Relaxed surfaces of Mg3Nb6O11 (P-3m1)

Miller indices refer to the conventional cell with roughly a = 6.0 Å, c = 7.5 Å. A slab's termination, or an adsorbate's site, needn't be the most stable one. Unless it was free, the lattice is the bulk crystal's, which may come from another functional.

A (0001) slab (12 Mg, 24 Nb and 44 O atoms), relaxed in r2SCAN+rVV10:
80
Lattice="6.0354 0 0 0 10.4537 0 0 0 29.6809" pbc="T T F"
Mg 0 10.426 7.44
Mg 0 3.454 8.309
Mg 3.018 8.738 8.315
O 0 1.57 8.614
O 1.378 9.656 8.633
O 4.657 9.656 8.633
O 1.562 4.375 8.753
O 4.474 4.375 8.753
O 3.018 6.928 8.77
O 3.018 1.711 8.944
O 0 6.994 8.936
Nb 3.018 3.618 9.918
Nb 1.621 6.025 9.92
Nb 4.415 6.025 9.92
Nb 1.419 0.821 10.004
Nb 4.617 0.821 10.004
Nb 0 8.797 10.009
O 1.496 2.604 11.124
O 4.54 2.604 11.124
O 0 5.222 11.131
O 1.514 7.856 11.128
O 4.521 7.856 11.128
O 3.018 10.429 11.112
Nb 1.621 4.425 12.241
Nb 4.414 4.425 12.241
Nb 3.018 6.834 12.246
Nb 0 1.618 12.266
Nb 1.397 9.641 12.27
Nb 4.639 9.641 12.27
O 0 3.488 13.431
O 3.018 8.709 13.444
O 3.018 3.591 13.543
O 1.604 6.044 13.543
O 4.431 6.044 13.543
O 1.415 0.815 13.565
O 4.621 0.815 13.565
O 0 8.824 13.567
Mg 3.018 1.748 14.281
Mg 0 6.962 14.267
Mg 3.018 5.222 14.824
Mg 0 0.005 14.857
Mg 0 3.479 15.4
Mg 3.018 8.718 15.414
O 0 1.636 16.138
O 1.603 4.412 16.116
O 4.432 4.412 16.116
O 3.018 6.857 16.114
O 1.413 9.637 16.138
O 4.622 9.637 16.138
O 3.018 1.739 16.25
O 0 6.972 16.237
Nb 1.397 0.801 17.44
Nb 4.639 0.801 17.44
Nb 3.018 3.609 17.415
Nb 1.621 6.039 17.411
Nb 4.414 6.039 17.411
Nb 0 8.847 17.435
O 3.018 0.005 18.55
O 1.522 2.623 18.557
O 4.513 2.623 18.557
O 0 5.252 18.569
O 1.504 7.825 18.553
O 4.532 7.825 18.553
Nb 1.599 4.406 19.677
Nb 4.436 4.406 19.677
Nb 3.018 6.883 19.672
Nb 0 1.609 19.763
Nb 1.397 9.655 19.761
Nb 4.638 9.655 19.761
O 0 3.516 20.737
O 3.018 8.687 20.745
O 1.456 0.852 20.928
O 4.58 0.852 20.928
O 0 8.753 20.911
O 1.639 6.025 21.048
O 4.396 6.025 21.048
O 3.018 3.657 21.067
Mg 3.018 1.772 21.372
Mg 0 6.943 21.366
Mg 3.018 5.255 22.241

A (0001) slab (6 Mg, 12 Nb and 22 O atoms), relaxed in r2SCAN+rVV10 with the first 17 atoms held:
40
Lattice="6.0354 0 0 -3.0177 5.2268 0 0 0 29.1115" pbc="T T F"
Nb 0 1.615 12.256
Nb -1.619 4.419 12.256
Nb 1.619 4.419 12.256
O 0 3.485 13.445
O 1.413 0.816 13.552
O 4.623 0.816 13.552
O 3.018 3.596 13.552
Mg 3.018 1.742 14.271
Mg 0 0 14.84
Mg 0 3.485 15.41
O 0 1.631 16.129
O -1.605 4.411 16.129
O 1.605 4.411 16.129
O 3.018 1.742 16.236
Nb 1.399 0.807 17.425
Nb 4.637 0.807 17.425
Nb 3.018 3.612 17.425
Mg 0 0 7.406
Mg 0 3.485 8.266
O 0 1.606 8.609
O -1.627 4.424 8.609
O 1.627 4.424 8.609
O 3.018 1.742 8.941
Nb 1.411 0.815 9.983
Nb 4.624 0.815 9.983
Nb 3.018 3.597 9.983
O -1.498 2.62 11.107
O 1.498 2.62 11.107
O 0 5.214 11.107
O 3.018 0.006 18.534
O 1.514 2.61 18.534
O 4.521 2.61 18.534
Nb 0 1.621 19.744
Nb -1.614 4.416 19.744
Nb 1.614 4.416 19.744
O 0 3.485 20.728
O 1.448 0.836 20.909
O 4.587 0.836 20.909
O 3.018 3.554 20.909
Mg 3.018 1.742 21.372

A (01-11) slab (9 Mg, 18 Nb and 33 O atoms), relaxed in r2SCAN+rVV10 with the first 20 atoms held:
60
Lattice="6.0354 0 0 -3.0177 9.1011 0 0 0 26.6649" pbc="T T F"
O 3.018 2.884 11.693
O 3.018 6.146 11.669
Nb 1.619 1.35 11.763
Nb 4.416 1.35 11.763
O 0 2.86 11.846
O 0 6.122 11.822
Nb -1.399 7.656 11.751
Nb 1.399 7.656 11.751
O 3.018 9.053 11.757
Mg 3.018 4.537 12.797
Nb 0 9.047 13.734
O -1.413 7.527 13.824
O 1.413 7.527 13.824
O 1.509 1.453 13.897
O 4.527 1.453 13.897
Mg 0 6.004 13.897
O -1.413 4.481 13.969
O 1.413 4.481 13.969
Nb 0 2.96 14.059
Mg 3.018 7.47 14.996
O 3.018 3.734 6.725
O 0 6.124 6.966
O 3.018 8.811 7.257
Nb -1.574 4.766 7.468
Nb 1.574 4.766 7.468
O 0 3.395 7.56
Nb -1.591 7.457 7.593
Nb 1.591 7.457 7.593
O 0 8.789 7.641
Mg 0 1.571 8.387
Nb 3.018 6.033 9.435
O 1.612 4.476 9.497
O 4.424 4.476 9.497
O 1.601 1.502 9.635
O 4.435 1.502 9.635
O -1.496 7.551 9.613
O 1.496 7.551 9.613
Mg 3.018 2.995 9.693
Nb 0 9.087 9.795
Mg 0 4.45 10.71
O 3.018 0.048 15.983
Nb 1.362 1.536 16.022
Nb 4.673 1.536 16.022
Nb -1.354 4.307 16.047
Nb 1.354 4.307 16.047
O 0 5.918 15.969
O 3.018 5.855 16.144
O 3.018 2.907 16.191
O 3.018 9.05 16.161
Mg 0 7.532 17.179
Nb 0 2.981 18.001
Nb 3.018 5.951 18.063
O 1.402 1.443 18.185
O 4.634 1.443 18.185
O 1.687 4.316 18.249
O 4.348 4.316 18.249
Mg 3.018 8.936 18.165
Mg 3.018 2.675 18.282
O -1.694 7.308 18.263
O 1.694 7.308 18.263

A (10-10) slab (6 Mg, 12 Nb and 22 O atoms), relaxed in r2SCAN+rVV10:
40
Lattice="6.0354 0 0 0 7.4505 0 0 0 25.2337" pbc="T T F"
O 4.378 3.736 7.449
O 0.039 1.435 8.364
Nb 3.134 4.845 8.388
O 2.979 1.25 8.472
Mg 0.014 7.028 8.588
Nb 4.387 2.554 9.066
O 1.606 6.133 9.138
O 4.443 6.146 9.188
Nb 1.576 2.454 9.279
O 6.031 3.698 10.006
Mg 3.035 7.428 10.02
O 4.444 1.248 10.831
Nb 1.616 4.825 10.774
Nb 4.417 4.82 10.803
O 1.623 1.261 10.897
Nb 3.07 2.575 11.631
O 3.006 6.134 11.606
O 0.002 6.043 11.703
Mg 6.01 0.568 11.811
O 1.535 3.728 12.62
O 4.552 3.723 12.614
Mg 2.992 6.883 13.423
O 3.02 1.407 13.531
O 6.023 1.316 13.628
Nb 0.053 4.875 13.602
O 4.641 6.189 14.336
Nb 1.399 2.63 14.43
O 1.426 6.203 14.403
Nb 4.634 2.626 14.46
Mg 0.017 0.023 15.213
O 3.013 3.752 15.227
O 1.425 1.305 16.046
Nb 4.593 4.997 15.955
O 4.624 1.317 16.095
Nb 1.369 4.896 16.168
Mg 3.032 0.423 16.645
Nb 0.116 2.605 16.846
O 5.996 6.2 16.762
O 3.056 6.016 16.869
O 1.361 3.714 17.784

A (02-21) slab (15 Mg, 30 Nb and 55 O atoms), relaxed in r2SCAN+rVV10 with the first 37 atoms held:
100
Lattice="6.0354 0 0 -3.0177 15.7911 0 0 0 27.1105" pbc="T T F"
Nb 0 14.548 11.311
O 3.018 8.085 11.479
O 1.605 0.244 11.636
O 4.43 0.244 11.636
O 0 8.02 11.619
Mg 3.018 1.73 11.979
O 1.605 3.216 12.322
O 4.43 3.216 12.322
O 3.018 11.231 12.339
O 0 11.166 12.479
Nb 3.018 4.703 12.647
Nb -1.399 12.662 12.828
Nb 1.399 12.662 12.828
Mg 3.018 9.377 12.99
O 1.509 6.11 13.212
O 4.527 6.11 13.212
O 3.018 14.006 13.212
Mg 0 2.844 13.435
Nb -1.399 15.35 13.596
Nb 1.399 15.35 13.596
Nb 0 7.517 13.777
O 3.018 1.054 13.945
O 0 0.99 14.085
O -1.413 9.005 14.102
O 1.413 9.005 14.102
Mg 0 10.491 14.445
O 3.018 4.2 14.805
O -1.413 11.976 14.788
O 1.413 11.976 14.788
O 0 4.136 14.946
Nb 0 13.464 15.114
Nb 1.399 5.632 15.294
Nb 4.637 5.632 15.294
Mg 3.018 2.346 15.456
O 3.018 6.975 15.678
O -1.509 14.871 15.678
O 1.509 14.871 15.678
O 4.531 5.171 7.338
O 4.595 2.176 7.361
O 3.208 9.719 7.463
O 0.207 9.665 7.552
Nb -0.5 3.654 7.917
Nb 1.803 11.134 7.941
O 0.04 12.416 8.043
Nb -1.395 10.837 8.056
Mg 0.043 7.841 8.227
O 1.41 4.444 8.294
Mg 3.483 1.173 8.571
Nb -1.773 13.543 8.615
Nb 3.103 5.687 8.675
Nb 1.526 13.676 8.883
O -0.09 15.111 8.886
O 2.894 15.093 8.957
O 1.671 7.236 9.101
O 4.426 7.34 9.129
Mg 3.009 8.737 9.478
O -0.024 2.512 9.728
O 1.649 10.271 9.811
O -1.537 10.228 9.936
O 3.015 2.351 10.043
Nb 3.071 11.746 10.207
Nb 1.636 3.892 10.302
Nb 4.416 3.913 10.401
Mg 0.054 0.651 10.481
O -1.469 13.191 10.663
O 0.026 5.252 10.756
O 1.525 13.124 10.777
Mg 0.091 9.864 11.025
Nb 1.642 6.555 11.106
Nb 4.418 6.581 11.078
Mg 3.02 11.726 15.883
Nb -1.382 8.299 16.043
Nb 1.384 8.297 16.043
Nb 0.083 0.452 16.301
O 0.008 9.818 16.41
O 3.017 9.798 16.54
O 4.628 1.998 16.647
O 1.441 2.064 16.631
Mg -0.005 3.462 16.828
O 1.371 4.923 17.319
O 4.668 4.921 17.306
O -0.111 12.913 17.385
O 2.843 12.838 17.512
Nb 0.001 6.515 17.614
Nb 1.532 14.387 17.583
Mg 3.025 4.2 18.014
Mg 0.047 10.998 18.048
O 1.544 7.84 18.121
O 4.468 7.802 18.107
Nb -1.698 14.314 18.08
Nb 3.025 9.22 18.375
Nb 4.662 1.138 18.518
Nb 1.503 1.201 18.505
O 0.042 15.54 18.482
O 3.11 2.503 18.859
O -1.636 10.443 18.964
O 1.762 10.555 19.027
Mg 3.181 11.935 19.3
O 0.058 2.002 19.491
O -1.944 13.556 19.75
